Relaxed surfaces of Y2ZnTe4 (Pnma)

Miller indices refer to the conventional cell with roughly a = 15.1 Å, b = 8.8 Å, c = 7.2 Å. A slab's termination, or an adsorbate's site, needn't be the most stable one. Unless it was free, the lattice is the bulk crystal's, which may come from another functional.

A (101) slab (32 Te, 16 Y and 8 Zn atoms), relaxed in r2SCAN:
56
Lattice="8.7832 0 0 0 16.7948 0 0 0 27.9952" pbc="T T F"
Zn 2.196 11.095 8
Te 0.018 9.797 8.077
Te 4.373 9.797 8.077
Te 6.587 2.739 8.483
Te 2.196 2.156 8.589
Zn 6.587 5.185 9.128
Y 2.196 8.125 9.338
Te 2.196 13.291 9.416
Te 6.587 13.478 9.83
Y 2.196 16.272 9.762
Te 4.399 6.072 10.214
Te 8.776 6.072 10.214
Y 0.022 2.964 10.601
Y 4.37 2.964 10.601
Y 4.481 11.504 10.661
Y 8.694 11.504 10.661
Te 4.4 0.02 11.586
Te 8.775 0.02 11.586
Te 6.587 9.595 11.816
Te 2.196 9.706 11.821
Y 6.587 6.573 12.393
Y 6.587 14.776 12.557
Te 6.587 3.501 12.716
Te 2.196 3.413 12.787
Zn 2.196 0.786 13.001
Te 4.417 12.863 13.482
Te 8.758 12.863 13.482
Zn 6.587 11.316 13.847
Zn 2.196 8.493 14.148
Te 0.025 6.946 14.513
Te 4.366 6.946 14.513
Zn 6.587 2.228 14.994
Te 6.587 16.395 15.209
Te 2.196 16.307 15.279
Y 2.196 5.032 15.438
Y 2.196 13.236 15.603
Te 6.587 10.102 16.174
Te 2.196 10.213 16.179
Te 0.008 2.994 16.409
Te 4.383 2.994 16.409
Y 0.089 8.305 17.334
Y 4.302 8.305 17.334
Y 4.414 0.05 17.394
Y 8.761 0.05 17.394
Te 0.007 13.737 17.782
Te 4.384 13.737 17.782
Y 6.587 3.537 18.233
Te 2.196 6.33 18.165
Te 6.587 6.517 18.58
Y 6.587 11.683 18.657
Zn 2.196 14.624 18.867
Te 6.587 0.858 19.406
Te 2.196 0.275 19.512
Te 4.41 10.012 19.918
Te 8.765 10.012 19.918
Zn 6.587 8.714 19.995

A (001) slab (32 Te, 16 Y and 8 Zn atoms), relaxed in r2SCAN with the first 36 atoms held:
56
Lattice="8.7832 0 0 0 15.2133 0 0 0 31.6227" pbc="T T F"
Te 6.587 1.352 12.141
Te 2.196 8.749 12.215
Te 0.06 12.67 12.237
Te 4.332 12.67 12.237
Te 2.196 1.143 12.293
Te 0.06 5.064 12.271
Te 4.332 5.064 12.271
Te 6.587 8.959 12.367
Zn 2.196 13.877 13.301
Y 2.196 3.694 14.009
Y 0 7.607 14.033
Y 4.392 7.607 14.033
Y 6.587 11.52 14.056
Zn 6.587 1.336 14.765
Te 2.196 6.255 15.699
Te 4.451 2.543 15.829
Te 8.724 2.543 15.829
Te 4.451 10.15 15.794
Te 8.724 10.15 15.794
Te 6.587 14.071 15.772
Te 6.587 6.464 15.85
Te 2.196 13.861 15.924
Zn 6.587 8.943 16.858
Y 0 0 17.59
Y 4.392 0 17.59
Y 6.587 3.913 17.566
Y 2.196 11.3 17.614
Zn 2.196 6.271 18.322
Te 6.587 1.352 19.256
Te 2.196 8.749 19.33
Te 2.196 1.143 19.408
Te 0.06 5.064 19.386
Te 4.332 5.064 19.386
Te 0.06 12.67 19.351
Te 4.332 12.67 19.351
Te 6.587 8.959 19.482
Zn 6.587 1.329 8.226
Te 6.587 14.021 8.643
Te 4.416 2.638 8.7
Te 8.759 2.638 8.7
Te 2.196 13.681 8.76
Y 0.038 0.018 10.316
Y 4.354 0.018 10.316
Y 6.587 3.716 10.447
Y 2.196 11.506 10.715
Zn 2.196 6.259 11.564
Zn 2.196 13.866 20.059
Y 2.196 3.9 20.908
Y 6.587 11.322 21.176
Y 0.038 7.624 21.306
Y 4.354 7.624 21.306
Te 2.196 6.074 22.863
Te 4.416 10.245 22.922
Te 8.759 10.245 22.922
Te 6.587 6.414 22.98
Zn 6.587 8.935 23.397

A (100) slab (16 Te, 8 Y and 4 Zn atoms), relaxed in r2SCAN:
28
Lattice="7.1148 0 0 0 8.7832 0 0 0 30.2938" pbc="T T F"
Te 1.938 0.22 8.679
Te 1.938 4.172 8.679
Y 0.814 6.587 9.742
Zn 0.774 2.196 10.022
Te 5.297 2.196 9.975
Te 5.074 6.587 10.212
Y 3.547 0.207 11.27
Y 3.547 4.184 11.27
Te 1.678 2.196 12.591
Te 1.741 6.587 12.585
Zn 6.168 6.587 12.727
Te 5.161 4.456 13.93
Te 5.161 8.719 13.93
Y 6.998 2.196 15.011
Y 3.441 6.587 15.282
Te 1.603 0.064 16.364
Te 1.603 4.327 16.364
Zn 2.611 2.196 17.567
Te 5.299 2.196 17.709
Te 5.236 6.587 17.703
Y 7.105 4.599 19.024
Y 7.105 8.576 19.024
Te 1.516 2.196 20.082
Te 1.739 6.587 20.319
Zn 4.332 6.587 20.271
Y 4.371 2.196 20.551
Te 5.496 4.611 21.615
Te 5.496 8.564 21.615

A (201) slab (32 Te, 16 Y and 8 Zn atoms), relaxed in r2SCAN with the first 19 atoms held:
56
Lattice="8.7832 0 0 0 20.8308 0 0 0 26.2967" pbc="T T F"
Zn 2.196 17.925 11.456
Te 2.196 10.062 12.357
Te 2.196 20.424 12.414
Te 6.587 20.68 12.446
Te 6.587 10.111 12.611
Y 2.196 13.097 12.846
Y 0 7.985 12.904
Y 4.392 7.985 12.904
Y 6.587 2.874 12.961
Te 2.196 5.86 13.197
Te 2.196 16.121 13.362
Te 6.587 16.378 13.394
Te 6.587 5.909 13.451
Zn 6.587 18.876 14.351
Te 0.06 2.471 15.076
Te 4.332 2.471 15.076
Zn 2.196 4.08 15.124
Te 0.06 12.91 15.051
Te 4.332 12.91 15.051
Te 2.196 0.159 8.07
Te 6.587 0.342 8.146
Y 2.196 18.174 8.112
Zn 6.587 2.54 9.419
Te 0.011 7.331 9.816
Te 4.381 7.331 9.816
Te 4.434 17.715 9.83
Te 8.741 17.715 9.83
Zn 2.196 8.584 10.226
Y 4.395 0.043 10.291
Y 8.78 0.043 10.291
Y 2.196 5.353 10.328
Te 4.413 13.469 10.597
Te 8.762 13.469 10.597
Te 4.403 3.085 10.7
Te 8.772 3.085 10.7
Y 6.587 15.478 10.652
Zn 6.587 12.284 11.27
Y 6.587 10.528 15.523
Y 2.196 0.406 15.561
Y 4.412 15.971 15.648
Y 8.763 15.971 15.648
Te 0.013 19.062 15.807
Te 4.378 19.062 15.807
Te 4.424 8.586 15.909
Te 8.751 8.586 15.909
Zn 6.587 7.008 16.009
Zn 2.196 13.473 16.383
Te 2.196 5.163 17.569
Te 2.196 15.635 17.711
Y 6.587 19.206 17.749
Te 6.587 16.179 17.776
Te 6.587 5.186 17.918
Y 0.003 3.116 17.971
Y 4.389 3.116 17.971
Te 2.196 0.993 18.455
Te 6.587 1.103 18.937
